Relaxed point defects in Ga2Se3 (Cc)

Each is one defect in a periodic cell, named by the atoms that it adds and removes. Nearby atoms may have rearranged, and its site needn't be the most stable one. Unless it was free, the lattice is the bulk crystal's, which may come from another functional.

Ni in place of one Ga atom (Ga19NiSe30, charge +1, atomic moments summing to 1.7 μB), loosely relaxed in r2SCAN:
50
Lattice="8.8413 0 -6.3762 7.9767 5.9145 6.3186 7.9767 -5.9145 6.3186" pbc="T T T"
Se 9.092 0.897 -3.978
Ga 7.785 -1.006 -3.195
Se 4.541 0.989 -0.875
Se 11.259 0.987 -0.864
Se 8.042 -0.947 -0.75
Se 14.806 -0.922 -0.796
Se 14.648 3.021 -0.75
Se 11.314 -2.904 -0.736
Ga 13.673 -2.952 -0.02
Ga 6.724 1.001 -0.029
Ga 13.461 0.994 -0.037
Ga 10.278 2.954 0.003
Se 3.453 -0.985 2.303
Se 10.212 -0.97 2.273
Se 16.946 -1.014 2.264
Se 13.574 4.887 2.273
Se 13.607 -3.03 2.424
Se 7.002 0.93 2.414
Se 13.733 0.929 2.405
Se 16.96 2.872 2.43
Se 6.875 -3.003 2.458
Se 10.212 2.889 2.458
Ga 15.978 -2.98 3.129
Ga 9.24 -2.933 3.15
Ga 5.647 -0.983 3.138
Ga 12.398 -1.004 3.128
Ga 19.126 -1.012 3.118
Ga 19.322 2.964 3.121
Ga 5.859 2.969 3.163
Ga 12.571 2.958 3.165
Se 9.158 0.975 5.487
Se 15.88 0.982 5.452
Se 22.778 1.03 5.465
Se 9.167 -2.899 5.587
Se 15.902 -2.883 5.588
Se 12.688 -0.948 5.567
Se 19.426 -0.932 5.563
Se 12.521 3.032 5.617
Se 9.229 5.028 5.615
Ga 11.515 -2.981 6.308
Ga 11.363 0.979 6.311
Ga 18.073 0.991 6.289
Ga 14.882 2.931 6.32
Ni 8.061 -4.858 6.359
Ga 8.172 2.952 6.354
Se 14.833 -0.995 8.622
Se 18.357 0.939 8.724
Se 11.473 -3.037 8.773
Se 11.622 0.918 8.755
Ga 17.017 -0.977 9.498

Ni in place of one Ga atom (Ga19NiSe30, charge +3, atomic moments summing to 1.7 μB), loosely relaxed in r2SCAN:
50
Lattice="8.8413 0 -6.3762 7.9767 5.9145 6.3186 7.9767 -5.9145 6.3186" pbc="T T T"
Se 9.09 0.908 -3.997
Ga 7.788 -1 -3.191
Se 11.247 0.929 -0.853
Se 8.068 -0.96 -0.756
Se 14.818 -0.946 -0.795
Se 4.518 0.924 -0.773
Se 11.308 -2.887 -0.741
Se 14.627 3.018 -0.736
Ga 13.66 -2.977 -0.021
Ga 6.764 0.995 -0.032
Ga 13.467 0.965 -0.041
Ga 10.284 2.937 -0.024
Se 17.009 -1.075 2.147
Se 10.217 -0.955 2.265
Se 13.549 4.943 2.333
Se 13.585 -3.048 2.43
Se 3.443 -0.901 2.361
Se 13.741 0.934 2.399
Se 7.029 0.959 2.409
Se 10.208 2.878 2.438
Se 16.949 2.862 2.441
Se 6.849 -3.009 2.463
Ga 15.944 -2.963 3.122
Ga 9.218 -2.91 3.13
Ga 5.683 -0.958 3.144
Ga 12.406 -1.003 3.123
Ga 19.169 -0.983 3.11
Ga 19.315 2.983 3.115
Ga 5.855 2.975 3.175
Ga 12.561 2.956 3.153
Se 9.179 1.007 5.397
Se 15.883 1.01 5.406
Se 19.413 -0.932 5.545
Se 22.774 0.977 5.511
Se 9.165 -2.935 5.595
Se 15.9 -2.862 5.575
Se 12.696 -0.959 5.568
Se 12.499 3.032 5.614
Se 9.229 5.011 5.616
Ga 11.52 -2.977 6.345
Ga 11.36 0.969 6.314
Ga 18.076 0.998 6.292
Ga 14.857 2.946 6.328
Ni 8.073 -4.89 6.35
Ga 8.137 2.915 6.355
Se 14.828 -0.962 8.67
Se 18.354 0.965 8.726
Se 11.468 -3.052 8.805
Se 11.637 0.963 8.75
Ga 17.04 -0.974 9.477

Ni in place of one Ga atom (Ga19NiSe30, charge -3), relaxed in r2SCAN:
50
Lattice="8.8413 0 -6.3762 7.9767 5.9145 6.3186 7.9767 -5.9145 6.3186" pbc="T T T"
Se 9.064 1.016 -3.853
Ga 7.836 -0.944 -3.267
Se 11.301 1.025 -0.902
Se 11.258 -2.924 -0.76
Se 8.025 -0.899 -0.79
Se 14.755 -0.941 -0.752
Se 4.549 1.029 -0.83
Se 14.671 3.025 -0.739
Ga 6.782 1.135 -0.053
Ga 10.173 2.934 -0.068
Ga 13.457 1 -0.021
Ga 16.778 -4.917 0.097
Ga 13.614 -2.976 0.132
Se 16.875 -1.137 2.198
Se 13.592 4.885 2.243
Se 3.455 -1.014 2.313
Se 10.165 -1.007 2.298
Se 6.859 -3.013 2.444
Se 6.96 0.906 2.439
Se 13.715 0.905 2.414
Se 16.959 2.838 2.391
Se 10.251 2.892 2.416
Se 13.674 -3.05 2.516
Ga 18.968 -0.958 3.046
Ni 15.872 -3 3.149
Ga 12.388 -1.112 3.073
Ga 19.303 2.94 3.113
Ga 12.603 2.962 3.128
Ga 9.221 -2.957 3.198
Ga 5.626 -1.002 3.197
Ga 5.847 2.948 3.178
Se 15.905 -2.859 5.432
Se 9.189 1.023 5.413
Se 15.862 1.011 5.435
Se 22.624 1.077 5.417
Se 19.36 -0.944 5.52
Se 9.16 -2.898 5.647
Se 12.65 -0.928 5.562
Se 12.555 3.027 5.588
Se 9.294 4.989 5.577
Ga 11.348 1 6.31
Ga 18.052 0.969 6.263
Ga 8.198 2.939 6.33
Ga 14.921 2.983 6.304
Ga 11.521 -2.959 6.36
Se 14.824 -1.027 8.622
Se 11.635 0.938 8.737
Se 18.327 0.911 8.715
Se 11.479 -2.98 8.803
Ga 17.008 -1.029 9.467

Ni in place of one Ga atom (Ga19NiSe30, charge -2, atomic moments summing to 0.9 μB), loosely relaxed in r2SCAN:
50
Lattice="8.8413 0 -6.3762 7.9767 5.9145 6.3186 7.9767 -5.9145 6.3186" pbc="T T T"
Se 9.033 1.007 -3.868
Ga 7.803 -0.951 -3.232
Se 11.303 1.021 -0.89
Se 11.259 -2.911 -0.758
Se 8.037 -0.919 -0.766
Se 14.766 -0.941 -0.764
Se 4.555 1.018 -0.84
Se 14.671 3.024 -0.742
Ga 13.464 0.998 -0.026
Ga 6.766 1.084 -0.033
Ga 10.212 2.932 -0.033
Ga 16.772 -4.904 0.061
Ga 13.614 -2.977 0.072
Se 16.947 -1.094 2.129
Se 13.583 4.869 2.244
Se 3.474 -1.014 2.303
Se 10.191 -1.015 2.295
Se 6.869 -3.017 2.45
Se 6.99 0.905 2.439
Se 13.725 0.893 2.411
Se 10.247 2.895 2.441
Se 16.961 2.876 2.412
Se 13.634 -3.05 2.455
Ni 15.926 -2.901 3.121
Ga 12.399 -1.101 3.091
Ga 19.02 -0.962 3.072
Ga 12.604 2.944 3.141
Ga 19.317 2.949 3.115
Ga 9.232 -2.96 3.186
Ga 5.644 -1.003 3.183
Ga 5.862 2.948 3.177
Se 9.184 1.041 5.417
Se 15.865 0.999 5.448
Se 22.616 1.058 5.397
Se 15.935 -2.921 5.483
Se 19.369 -0.942 5.534
Se 9.175 -2.901 5.631
Se 12.652 -0.934 5.565
Se 12.553 3.022 5.597
Se 9.287 5.008 5.596
Ga 11.342 0.998 6.314
Ga 18.056 0.975 6.27
Ga 8.192 2.951 6.344
Ga 14.915 2.965 6.311
Ga 11.532 -2.969 6.357
Se 14.832 -1.031 8.614
Se 11.646 0.939 8.743
Se 18.336 0.913 8.721
Se 11.488 -2.99 8.804
Ga 17.006 -1.013 9.475

Ni in place of one Ga atom (Ga19NiSe30, atomic moments summing to 2.4 μB), relaxed in r2SCAN:
50
Lattice="8.8413 0 -6.3762 7.9767 5.9145 6.3186 7.9767 -5.9145 6.3186" pbc="T T T"
Se 9.073 0.885 -3.983
Ga 7.775 -1.023 -3.186
Se 4.549 1.01 -0.877
Se 11.273 1.024 -0.91
Se 14.792 -0.917 -0.784
Se 11.311 -2.904 -0.743
Se 8.055 -0.926 -0.74
Se 14.661 3.023 -0.749
Ga 13.667 -2.956 -0.013
Ga 6.721 1.008 -0.014
Ga 13.443 1.007 -0.042
Ga 10.3 2.955 0.004
Se 10.231 -1.015 2.24
Se 16.952 -1.027 2.245
Se 3.476 -1.017 2.281
Se 13.578 4.889 2.265
Se 13.61 -3.03 2.433
Se 7.001 0.918 2.429
Se 13.726 0.917 2.4
Se 16.96 2.864 2.426
Se 6.874 -3.019 2.471
Se 10.233 2.895 2.454
Ga 15.986 -2.978 3.13
Ga 5.649 -0.998 3.149
Ga 12.389 -1.011 3.136
Ga 19.119 -1.015 3.118
Ga 19.321 2.959 3.121
Ga 9.245 -2.933 3.168
Ga 5.872 2.97 3.174
Ga 12.59 2.96 3.162
Se 15.879 1.02 5.44
Se 9.163 1.015 5.453
Se 22.748 1.024 5.482
Se 9.173 -2.933 5.602
Se 15.919 -2.896 5.585
Se 12.667 -0.928 5.579
Se 19.414 -0.91 5.563
Se 12.529 3.031 5.615
Se 9.229 5.042 5.614
Ga 11.525 -2.973 6.324
Ga 11.338 0.999 6.32
Ga 18.056 1.004 6.3
Ga 8.185 2.963 6.35
Ga 14.889 2.95 6.333
Ni 8.033 -4.867 6.359
Se 14.837 -1.023 8.579
Se 18.337 0.92 8.736
Se 11.49 -3.03 8.781
Se 11.621 0.911 8.763
Ga 16.991 -0.992 9.502

Ni in place of one Ga atom (Ga19NiSe30, charge +2, atomic moments summing to 1.1 μB), loosely relaxed in r2SCAN:
50
Lattice="8.8413 0 -6.3762 7.9767 5.9145 6.3186 7.9767 -5.9145 6.3186" pbc="T T T"
Se 9.081 0.898 -3.984
Ga 7.774 -1.004 -3.205
Se 4.524 0.981 -0.872
Se 11.246 0.964 -0.875
Se 8.033 -0.955 -0.762
Se 14.789 -0.949 -0.808
Se 14.63 3.016 -0.756
Se 11.291 -2.897 -0.747
Ga 13.647 -2.983 -0.026
Ga 6.728 0.999 -0.034
Ga 13.456 0.97 -0.049
Ga 10.274 2.949 -0.017
Se 16.968 -1.035 2.202
Se 3.443 -0.961 2.32
Se 10.204 -0.973 2.266
Se 13.567 4.888 2.259
Se 13.595 -3.042 2.428
Se 7.016 0.936 2.4
Se 13.718 0.918 2.391
Se 16.931 2.847 2.445
Se 10.2 2.873 2.441
Se 6.857 -3.019 2.457
Ga 15.962 -2.974 3.121
Ga 5.651 -0.978 3.123
Ga 12.39 -1.012 3.128
Ga 19.141 -0.998 3.111
Ga 12.56 2.956 3.147
Ga 19.301 2.972 3.108
Ga 9.218 -2.928 3.152
Ga 5.848 2.952 3.16
Se 9.162 1.001 5.423
Se 15.88 0.991 5.42
Se 19.415 -0.93 5.548
Se 22.755 1.003 5.466
Se 9.149 -2.92 5.597
Se 15.891 -2.871 5.579
Se 12.675 -0.946 5.572
Se 12.507 3.033 5.6
Se 9.233 5.01 5.621
Ga 11.5 -2.978 6.333
Ga 11.348 0.985 6.316
Ga 18.072 0.989 6.297
Ga 14.859 2.935 6.324
Ni 8.044 -4.885 6.351
Ga 8.139 2.931 6.36
Se 14.83 -1.001 8.643
Se 18.352 0.947 8.729
Se 11.456 -3.05 8.791
Se 11.624 0.937 8.753
Ga 17.026 -0.984 9.49

Pd in place of one Ga atom (Ga19PdSe30, charge -1, atomic moments summing to 1.5 μB), loosely relaxed in r2SCAN:
50
Lattice="8.8413 0 -6.3762 7.9767 5.9145 6.3186 7.9767 -5.9145 6.3186" pbc="T T T"
Se 9.165 0.854 -3.89
Ga 7.803 -1.01 -3.192
Se 4.552 1.01 -0.868
Se 11.282 1.003 -0.885
Se 11.267 -2.914 -0.754
Se 14.758 -0.925 -0.785
Se 8.049 -0.937 -0.737
Se 14.661 3.029 -0.738
Ga 16.787 -4.936 0.042
Ga 13.619 -2.96 0.021
Ga 6.734 1.02 0.002
Ga 13.448 1.008 -0.032
Ga 10.232 2.911 0.005
Se 16.979 -0.896 1.99
Se 3.47 -1.022 2.288
Se 10.177 -1.023 2.291
Se 13.601 4.899 2.259
Se 13.68 -2.933 2.419
Se 13.718 0.929 2.408
Se 16.958 2.837 2.415
Se 6.863 -3.032 2.474
Se 6.975 0.909 2.457
Se 10.26 2.899 2.466
Pd 16.129 -2.853 3.123
Ga 12.376 -1.026 3.107
Ga 19.055 -0.956 3.056
Ga 19.32 2.945 3.115
Ga 9.226 -2.968 3.19
Ga 5.637 -1.009 3.167
Ga 5.854 2.965 3.184
Ga 12.612 2.978 3.161
Se 9.187 1.027 5.411
Se 22.609 1.031 5.435
Se 19.338 -0.947 5.51
Se 15.861 0.995 5.456
Se 9.177 -2.922 5.637
Se 12.66 -0.924 5.568
Se 12.554 3.029 5.616
Se 9.304 4.983 5.601
Se 15.907 -2.929 5.665
Ga 11.542 -2.971 6.333
Ga 11.345 1.003 6.317
Ga 18.047 0.98 6.285
Ga 8.185 2.937 6.337
Ga 14.905 2.95 6.338
Se 14.828 -1.015 8.624
Se 18.348 0.912 8.731
Se 11.472 -2.995 8.783
Se 11.663 0.936 8.753
Ga 17.005 -1.015 9.486

Pd in place of one Ga atom (Ga19PdSe30, charge +1), loosely relaxed in r2SCAN:
50
Lattice="8.8413 0 -6.3762 7.9767 5.9145 6.3186 7.9767 -5.9145 6.3186" pbc="T T T"
Se 9.217 0.878 -3.814
Ga 7.769 -0.999 -3.132
Se 4.548 1.047 -0.97
Se 11.25 0.977 -0.894
Se 14.736 -0.906 -0.846
Se 14.638 3.058 -0.789
Se 11.28 -2.889 -0.733
Se 8.036 -0.959 -0.704
Ga 13.428 1.025 -0.073
Ga 13.642 -2.944 -0.021
Ga 6.69 0.974 -0.024
Ga 10.253 2.889 0.015
Ga 16.807 -4.94 0.058
Se 16.913 -0.882 1.939
Se 3.447 -1.037 2.228
Se 13.604 4.941 2.243
Se 10.199 -1.031 2.269
Se 13.782 -2.829 2.409
Se 6.958 0.896 2.406
Se 13.733 0.969 2.369
Se 16.944 2.881 2.436
Se 6.839 -3.065 2.47
Se 10.273 2.873 2.484
Ga 19.083 -0.957 3.036
Pd 16.211 -2.839 3.078
Ga 5.615 -1.02 3.11
Ga 12.384 -0.951 3.112
Ga 5.854 2.957 3.135
Ga 12.629 3.006 3.147
Ga 19.32 2.958 3.139
Ga 9.209 -2.962 3.164
Se 15.871 0.998 5.418
Se 19.31 -0.955 5.488
Se 22.612 0.992 5.5
Se 9.168 -2.934 5.62
Se 15.909 -2.944 5.56
Se 12.676 -0.917 5.561
Se 12.518 3.035 5.605
Se 9.282 4.949 5.578
Se 9.117 0.877 5.664
Ga 11.53 -2.962 6.291
Ga 11.386 0.998 6.347
Ga 18.048 1.002 6.278
Ga 8.131 2.931 6.349
Ga 14.868 2.912 6.34
Se 14.927 -1.155 8.37
Se 11.458 -3.002 8.745
Se 18.35 0.924 8.721
Se 11.679 0.935 8.787
Ga 17.026 -1.02 9.452

Pd in place of one Ga atom (Ga19PdSe30, charge +3), loosely relaxed in r2SCAN:
50
Lattice="8.8413 0 -6.3762 7.9767 5.9145 6.3186 7.9767 -5.9145 6.3186" pbc="T T T"
Se 9.223 0.823 -3.943
Ga 7.812 -1.081 -3.149
Se 4.471 0.998 -0.862
Se 11.353 -2.923 -0.768
Se 11.227 0.974 -0.836
Se 8.007 -1.013 -0.651
Se 14.811 -0.778 -0.749
Se 14.609 3.065 -0.703
Ga 13.73 -2.876 -0.189
Pd 16.777 -4.798 -0.055
Ga 6.667 0.975 -0.028
Ga 13.382 1.058 0.049
Ga 10.255 2.935 0.019
Ga 16.915 2.833 0.056
Se 10.267 -1.02 2.219
Se 13.696 -3.129 2.269
Se 16.985 -1.054 2.27
Se 3.44 -1.023 2.256
Se 13.607 4.882 2.317
Se 6.99 0.924 2.412
Se 13.761 0.908 2.456
Se 16.942 2.77 2.496
Se 10.209 2.88 2.483
Se 6.869 -2.952 2.724
Ga 16.029 -3.045 3.102
Ga 12.451 -1.081 3.085
Ga 19.316 2.927 3.102
Ga 19.142 -1.026 3.179
Ga 5.54 -0.828 3.244
Ga 12.573 2.944 3.176
Ga 5.858 2.968 3.213
Ga 9.346 -2.883 3.297
Se 6.253 -4.488 4.649
Se 9.179 1.032 5.33
Se 15.885 0.927 5.513
Se 15.883 -2.939 5.554
Se 12.705 -1.002 5.554
Se 19.398 -0.92 5.62
Se 12.459 3.013 5.649
Se 9.145 -2.693 5.742
Se 9.136 4.955 5.683
Ga 11.349 0.909 6.281
Ga 14.802 2.837 6.256
Ga 11.523 -2.985 6.435
Ga 18.088 1.008 6.381
Se 14.845 -1.059 8.548
Se 11.603 0.892 8.717
Se 18.33 0.931 8.837
Se 11.477 -3.073 8.874
Ga 16.976 -1.015 9.536

Pd in place of one Ga atom (Ga19PdSe30, charge -3), loosely relaxed in r2SCAN:
50
Lattice="8.8413 0 -6.3762 7.9767 5.9145 6.3186 7.9767 -5.9145 6.3186" pbc="T T T"
Se 9.44 0.618 -3.846
Ga 7.891 -1.057 -3.271
Se 11.31 1.011 -0.901
Se 14.715 -4.745 -0.808
Se 11.152 -2.911 -0.82
Se 8.02 -0.951 -0.775
Se 14.708 -0.946 -0.764
Se 4.546 1.022 -0.836
Se 14.699 3.01 -0.775
Ga 6.777 1.075 -0.069
Ga 10.217 2.929 -0.071
Ga 13.447 -2.953 0.024
Ga 13.471 1.028 -0.041
Ga 16.419 -4.041 0.668
Se 3.54 -1.105 2.243
Se 10.156 -1.026 2.249
Se 16.971 -0.926 2.163
Se 13.657 4.877 2.23
Se 16.972 2.739 2.343
Se 13.487 -3.047 2.402
Se 6.986 0.876 2.419
Se 13.723 0.891 2.398
Se 10.29 2.883 2.392
Se 6.897 -3.076 2.466
Pd 16.005 -3.179 2.865
Ga 19.044 -0.958 3.047
Ga 12.353 -1.072 3.077
Ga 19.303 2.891 3.054
Ga 12.631 2.963 3.115
Ga 9.256 -2.985 3.202
Ga 5.68 -1.058 3.174
Ga 5.867 2.93 3.156
Se 9.206 1.036 5.382
Se 15.846 0.982 5.434
Se 15.937 -2.918 5.468
Se 12.697 -0.911 5.541
Se 19.392 -0.937 5.523
Se 9.225 -2.749 5.635
Se 12.557 3.016 5.576
Se 9.199 5.068 5.553
Ga 11.551 -2.937 6.34
Ga 18.031 0.942 6.274
Ga 11.349 0.989 6.295
Ga 14.907 2.944 6.322
Ga 8.283 3.011 6.265
Se 14.86 -1.103 8.528
Se 11.707 0.916 8.73
Se 18.32 0.876 8.714
Se 11.485 -2.995 8.783
Ga 16.998 -1.071 9.529

Pd in place of one Ga atom (Ga19PdSe30, charge -2, atomic moments summing to 0.8 μB), loosely relaxed in r2SCAN:
50
Lattice="8.8413 0 -6.3762 7.9767 5.9145 6.3186 7.9767 -5.9145 6.3186" pbc="T T T"
Se 9.527 0.671 -3.861
Ga 7.914 -1.015 -3.229
Se 11.298 0.992 -0.885
Se 14.682 -4.76 -0.801
Se 11.157 -2.906 -0.804
Se 14.717 -0.928 -0.782
Se 4.534 1.007 -0.85
Se 14.683 3.029 -0.771
Se 8.025 -0.956 -0.748
Ga 6.749 1.049 -0.05
Ga 13.46 -2.918 -0.005
Ga 13.465 1.04 -0.043
Ga 10.196 2.898 -0.041
Ga 16.489 -4.147 0.565
Se 16.951 -1.062 2.131
Se 3.552 -1.132 2.224
Se 13.689 4.93 2.241
Se 10.153 -1.016 2.255
Se 13.523 -2.926 2.388
Se 6.994 0.89 2.418
Se 13.737 0.934 2.398
Se 16.971 2.787 2.359
Se 10.299 2.895 2.419
Se 6.893 -3.072 2.458
Pd 15.967 -3.285 2.832
Ga 12.336 -0.978 3.102
Ga 19.05 -1.015 3.059
Ga 19.309 2.891 3.078
Ga 12.65 3.008 3.114
Ga 9.258 -2.996 3.171
Ga 5.686 -1.043 3.161
Ga 5.89 2.953 3.162
Se 9.165 1.017 5.442
Se 15.843 0.968 5.428
Se 15.911 -2.944 5.491
Se 19.356 -0.965 5.523
Se 9.225 -2.754 5.609
Se 12.69 -0.903 5.551
Se 12.543 3.024 5.576
Se 9.212 5.069 5.561
Ga 11.558 -2.948 6.327
Ga 18.023 0.94 6.273
Ga 11.336 0.995 6.295
Ga 14.891 2.925 6.312
Ga 8.258 3.026 6.267
Se 14.869 -1.078 8.523
Se 11.65 0.879 8.744
Se 18.341 0.875 8.707
Se 11.507 -3.018 8.775
Ga 16.999 -1.059 9.532

Pd in place of one Ga atom (Ga19PdSe30, atomic moments summing to 0.7 μB), loosely relaxed in r2SCAN:
50
Lattice="8.8413 0 -6.3762 7.9767 5.9145 6.3186 7.9767 -5.9145 6.3186" pbc="T T T"
Se 9.216 0.925 -3.851
Ga 7.78 -0.959 -3.172
Se 4.531 1.006 -0.924
Se 11.264 0.985 -0.892
Se 14.734 -0.921 -0.813
Se 14.63 3.052 -0.769
Se 11.262 -2.91 -0.738
Se 8.029 -0.954 -0.726
Ga 13.435 1.019 -0.051
Ga 16.802 -4.905 0.04
Ga 13.618 -2.949 0.029
Ga 6.677 0.958 0.014
Ga 10.214 2.885 -0.001
Se 17.023 -1.045 1.79
Se 13.595 4.938 2.242
Se 3.454 -1.045 2.256
Se 10.184 -1.018 2.256
Se 13.713 -2.884 2.448
Se 6.97 0.882 2.445
Se 13.726 0.951 2.388
Se 16.939 2.888 2.421
Se 6.848 -3.059 2.456
Se 10.259 2.888 2.462
Ga 19.066 -1.013 3.012
Ga 9.221 -2.966 3.133
Pd 16.2 -2.819 3.147
Ga 5.62 -1.03 3.142
Ga 12.368 -0.981 3.107
Ga 19.306 2.945 3.133
Ga 12.619 3 3.141
Ga 5.871 2.955 3.16
Se 9.155 1.042 5.44
Se 15.851 0.984 5.42
Se 19.282 -0.97 5.467
Se 22.608 1.026 5.482
Se 15.862 -2.986 5.613
Se 9.185 -2.92 5.589
Se 12.65 -0.909 5.561
Se 12.528 3.046 5.597
Se 9.282 4.991 5.594
Ga 11.546 -2.972 6.299
Ga 11.338 1.019 6.306
Ga 18.03 0.982 6.266
Ga 14.872 2.919 6.32
Ga 8.141 2.963 6.34
Se 14.87 -1.083 8.497
Se 11.49 -3.032 8.75
Se 11.622 0.922 8.747
Se 18.348 0.909 8.707
Ga 17.006 -1.013 9.47

Pd in place of one Ga atom (Ga19PdSe30, charge +2, atomic moments summing to 0.8 μB), loosely relaxed in r2SCAN:
50
Lattice="8.8413 0 -6.3762 7.9767 5.9145 6.3186 7.9767 -5.9145 6.3186" pbc="T T T"
Se 9.172 0.946 -3.853
Ga 7.798 -1.006 -3.167
Se 4.52 1.017 -0.879
Se 11.227 0.981 -0.896
Se 11.305 -2.916 -0.75
Se 14.787 -0.934 -0.806
Se 8.053 -0.921 -0.724
Se 14.617 2.98 -0.747
Pd 16.876 -4.868 0.009
Ga 13.657 -2.979 -0.043
Ga 6.715 1.02 -0.026
Ga 13.411 0.955 -0.034
Ga 10.299 2.951 -0.005
Se 10.242 -1.019 2.227
Se 16.989 -0.984 2.232
Se 13.616 4.923 2.234
Se 3.46 -1.001 2.255
Se 13.648 -3.065 2.414
Se 7.006 0.919 2.41
Se 13.733 0.911 2.393
Se 10.255 2.878 2.444
Se 6.855 -3.017 2.482
Se 16.957 2.859 2.456
Ga 5.635 -0.983 3.13
Ga 12.406 -1.031 3.122
Ga 19.153 -0.992 3.139
Ga 12.623 2.983 3.138
Ga 19.329 2.968 3.105
Ga 9.222 -2.917 3.174
Ga 15.992 -2.899 3.167
Ga 5.866 2.944 3.171
Se 22.738 0.995 5.313
Se 9.191 0.993 5.391
Se 15.868 1.008 5.45
Se 15.909 -2.852 5.618
Se 12.691 -0.932 5.568
Se 19.428 -0.895 5.584
Se 12.516 3.053 5.596
Se 9.193 4.931 5.577
Se 9.163 -2.794 5.653
Ga 11.372 0.999 6.309
Ga 18.048 1.005 6.335
Ga 14.878 2.951 6.333
Ga 11.55 -2.958 6.374
Ga 8.099 2.853 6.386
Se 14.797 -1.001 8.62
Se 11.636 0.925 8.749
Se 11.477 -3.039 8.815
Se 18.33 0.926 8.781
Ga 16.993 -1.024 9.443

C in place of one Se atom (CGa20Se29, charge -2), loosely relaxed in r2SCAN:
50
Lattice="8.8413 0 -6.3762 7.9767 5.9145 6.3186 7.9767 -5.9145 6.3186" pbc="T T T"
Se 9.064 0.936 -3.915
Ga 7.799 -0.991 -3.175
Se 11.267 1.022 -0.883
Se 8.027 -0.92 -0.764
Se 14.781 -0.909 -0.803
Se 4.661 1.043 -0.817
Se 11.311 -2.917 -0.722
Se 14.682 3.021 -0.744
Ga 6.93 1.397 -0.175
Ga 9.897 2.878 -0.177
Ga 16.798 -4.933 0.012
Ga 13.684 -2.952 0.036
Ga 13.419 1.012 -0.044
Se 13.606 4.864 2.226
Se 16.918 -1.126 2.271
Se 3.51 -1.026 2.272
Se 10.219 -1.018 2.281
Se 6.889 -2.995 2.431
Se 13.731 0.92 2.406
Se 7.021 0.97 2.365
Se 10.198 2.91 2.363
Se 16.992 2.881 2.421
Se 13.662 -2.986 2.48
Ga 12.4 -1.021 3.132
Ga 19.069 -1.007 3.149
Ga 5.699 -0.946 3.111
Ga 12.544 2.96 3.089
Ga 19.348 2.968 3.139
Ga 9.245 -2.959 3.17
Ga 5.894 2.959 3.17
Ga 15.989 -2.878 3.6
Se 22.621 1.045 5.397
C 16.072 -3.154 5.49
Se 9.163 0.989 5.461
Se 15.878 0.974 5.467
Se 9.196 -2.918 5.624
Se 19.321 -1.014 5.574
Se 12.685 -0.92 5.581
Se 12.54 3.002 5.561
Se 9.314 4.987 5.583
Ga 11.57 -2.98 6.332
Ga 11.34 0.996 6.31
Ga 18.072 0.954 6.277
Ga 8.198 2.939 6.343
Ga 14.928 2.971 6.271
Se 14.824 -0.998 8.614
Se 18.35 0.911 8.733
Se 11.5 -2.999 8.792
Se 11.604 0.902 8.761
Ga 17.005 -1.027 9.455

C in place of one Se atom (CGa20Se29), loosely relaxed in r2SCAN:
50
Lattice="8.8413 0 -6.3762 7.9767 5.9145 6.3186 7.9767 -5.9145 6.3186" pbc="T T T"
Ga 7.687 -0.72 -3.472
Se 8.051 -0.879 -0.947
Se 4.58 1.036 -0.869
Se 11.324 0.986 -0.948
Se 14.832 -0.946 -0.804
Se 14.702 3.015 -0.762
Se 11.377 -2.94 -0.739
Ga 6.781 1.011 -0.069
Ga 13.483 0.996 -0.051
Ga 10.306 2.911 -0.066
Se 14.929 -4.966 0.113
Ga 13.66 -2.877 0.138
C 16.159 -4.96 1.795
Se 16.926 -1.147 2.201
Se 3.479 -0.983 2.29
Se 10.177 -0.991 2.299
Se 13.404 4.845 2.252
Se 6.892 -3.005 2.393
Se 7.022 0.924 2.393
Se 13.745 0.937 2.398
Se 10.183 2.858 2.396
Se 16.923 3.048 2.401
Se 13.499 -2.936 2.529
Ga 15.986 -3.238 2.853
Ga 9.248 -2.969 3.142
Ga 5.67 -0.991 3.116
Ga 19.073 -1.042 3.096
Ga 19.28 3.01 3.118
Ga 12.357 -0.915 3.16
Ga 12.541 2.918 3.174
Ga 5.884 2.957 3.158
Se 15.984 -2.981 5.37
Se 15.945 1.005 5.386
Se 19.432 -0.945 5.527
Se 9.201 1.011 5.467
Se 9.464 4.908 5.548
Se 9.267 -2.894 5.623
Se 12.736 -0.858 5.588
Se 12.565 3.021 5.627
Ga 14.963 2.974 6.209
Ga 11.642 -2.904 6.314
Ga 18.1 0.971 6.282
Ga 11.363 1.014 6.364
Ga 8.216 2.942 6.356
Ga 8.56 -4.967 6.631
Se 14.809 -0.978 8.639
Se 18.37 0.914 8.722
Se 11.499 -3.038 8.759
Se 11.555 0.933 8.806
Ga 17.01 -0.998 9.427

C in place of one Se atom (CGa20Se29, charge +2), relaxed in r2SCAN:
50
Lattice="8.8413 0 -6.3762 7.9767 5.9145 6.3186 7.9767 -5.9145 6.3186" pbc="T T T"
Se 9.101 1.078 -3.94
Ga 7.736 -0.856 -3.21
Se 4.623 1.021 -0.897
Se 11.255 0.971 -0.916
Se 11.269 -2.906 -0.759
Se 8.071 -0.914 -0.725
Se 14.794 -0.907 -0.715
Se 14.635 3.017 -0.731
Ga 13.657 -2.949 -0.018
Ga 13.421 1.002 -0.041
Ga 10.373 2.921 0.035
Ga 6.756 1.088 0.061
Ga 6.403 -2.315 0.217
Se 3.508 -1.013 2.244
Se 10.201 -0.993 2.194
Se 13.67 -2.906 2.444
Se 13.693 0.968 2.398
Se 16.934 3.022 2.435
Se 13.508 5.026 2.356
Se 6.77 -3.018 2.466
Se 7.006 0.93 2.498
Se 10.216 2.855 2.468
Ga 9.208 -2.925 3.05
Ga 12.339 -0.947 3.136
Ga 12.571 3.016 3.104
Ga 19.316 2.99 3.106
Ga 15.999 -2.753 3.155
Ga 5.815 2.954 3.19
Ga 19.209 -1.127 3.293
Ga 5.615 -0.943 3.253
C 17.203 -1.144 3.425
Se 16.47 0.164 4.412
Se 22.625 1.078 5.328
Se 9.202 -2.918 5.527
Se 9.067 0.96 5.512
Se 12.677 -0.908 5.573
Se 12.347 2.965 5.557
Se 9.288 5 5.567
Se 15.963 -2.857 5.67
Se 19.79 -1.084 5.675
Ga 18.353 0.811 6.03
Ga 7.959 -4.897 6.294
Ga 11.553 -2.979 6.278
Ga 8.149 2.953 6.332
Ga 11.227 0.88 6.371
Se 18.148 0.896 8.493
Se 14.76 -1.034 8.59
Se 11.437 -3.091 8.739
Se 11.521 0.868 8.788
Ga 16.943 -1.045 9.439
